Relaxed crystal structures

ZrAuZn2 (Cmcm), relaxed in r2SCAN:
{"group": "Cmcm", "cell": {"a": 6.336, "b": 9.786, "c": 4.365}, "sites": [["Zr", "4c", 0, 0.1369, 0.25], ["Au", "4c", 0, 0.6763, 0.25], ["Zn", "8g", 0.2111, 0.413, 0.25]]}

Ni5Zn2Ge (I4/mmm), relaxed in r2SCAN:
{"group": "I4/mmm", "cell": {"a": 3.687, "c": 13.321}, "sites": [["Ni", "2a", 0, 0, 0], ["Ni", "8g", 0, 0.5, 0.1223], ["Zn", "4e", 0, 0, 0.2473], ["Ge", "2b", 0, 0, 0.5]]}

Rh6Zn5Ga (Cmmm), relaxed in r2SCAN:
{"group": "Cmmm", "cell": {"a": 4.221, "b": 12.663, "c": 5.976}, "sites": [["Rh", "4k", 0, 0, 0.2536], ["Rh", "8n", 0, 0.335, 0.2506], ["Zn", "2b", 0.5, 0, 0], ["Zn", "4i", 0, 0.1668, 0], ["Zn", "4j", 0, 0.1695, 0.5], ["Ga", "2c", 0.5, 0, 0.5]]}

Rh6Zn5Ga (C2/m), relaxed in r2SCAN:
{"group": "C2/m", "cell": {"a": 8.449, "b": 5.974, "c": 6.673, "beta": 108.45}, "sites": [["Ga", "2a", 0, 0, 0], ["Zn", "2b", 0, 0.5, 0], ["Zn", "4i", 0.3368, 0, 0.3367], ["Zn", "4i", 0.8311, 0, 0.3357], ["Rh", "4e", 0.25, 0.25, 0], ["Rh", "8j", 0.0824, 0.2469, 0.33]]}

YSc2Zn9 (R-3m), relaxed in r2SCAN:
{"group": "R-3m", "cell": {"a": 5.245, "c": 24.995}, "sites": [["Y", "3a", 0, 0, 0], ["Sc", "6c", 0, 0, 0.1431], ["Zn", "3b", 0, 0, 0.5], ["Zn", "6c", 0, 0, 0.3348], ["Zn", "18h", 0.1632, 0.8368, 0.2486]]}

Ni5Zn2Sn (I4/mmm), relaxed in r2SCAN:
{"group": "I4/mmm", "cell": {"a": 3.778, "c": 13.522}, "sites": [["Ni", "2a", 0, 0, 0], ["Ni", "8g", 0, 0.5, 0.1312], ["Zn", "4e", 0, 0, 0.2475], ["Sn", "2b", 0, 0, 0.5]]}

Ni5Zn2Sn (Cmmm), relaxed in r2SCAN:
{"group": "Cmmm", "cell": {"a": 7.674, "b": 6.779, "c": 3.755}, "sites": [["Ni", "2a", 0, 0, 0], ["Sn", "2b", 0.5, 0, 0], ["Zn", "4h", 0.2247, 0, 0.5], ["Ni", "4e", 0.25, 0.25, 0], ["Ni", "4j", 0, 0.2498, 0.5]]}

Ir3Zn (Imm2), relaxed in r2SCAN:
{"group": "Imm2", "cell": {"a": 2.731, "b": 8.726, "c": 4.711}, "sites": [["Ir", "2a", 0, 0, 0], ["Ir", "4d", 0, 0.255, 0.3112], ["Zn", "2b", 0, 0.5, 0.9861]]}

Pt5Zn2Sn (I4/mmm), relaxed in r2SCAN:
{"group": "I4/mmm", "cell": {"a": 4.032, "c": 15.035}, "sites": [["Pt", "2a", 0, 0, 0], ["Pt", "8g", 0, 0.5, 0.1355], ["Zn", "4e", 0, 0, 0.2479], ["Sn", "2b", 0, 0, 0.5]]}
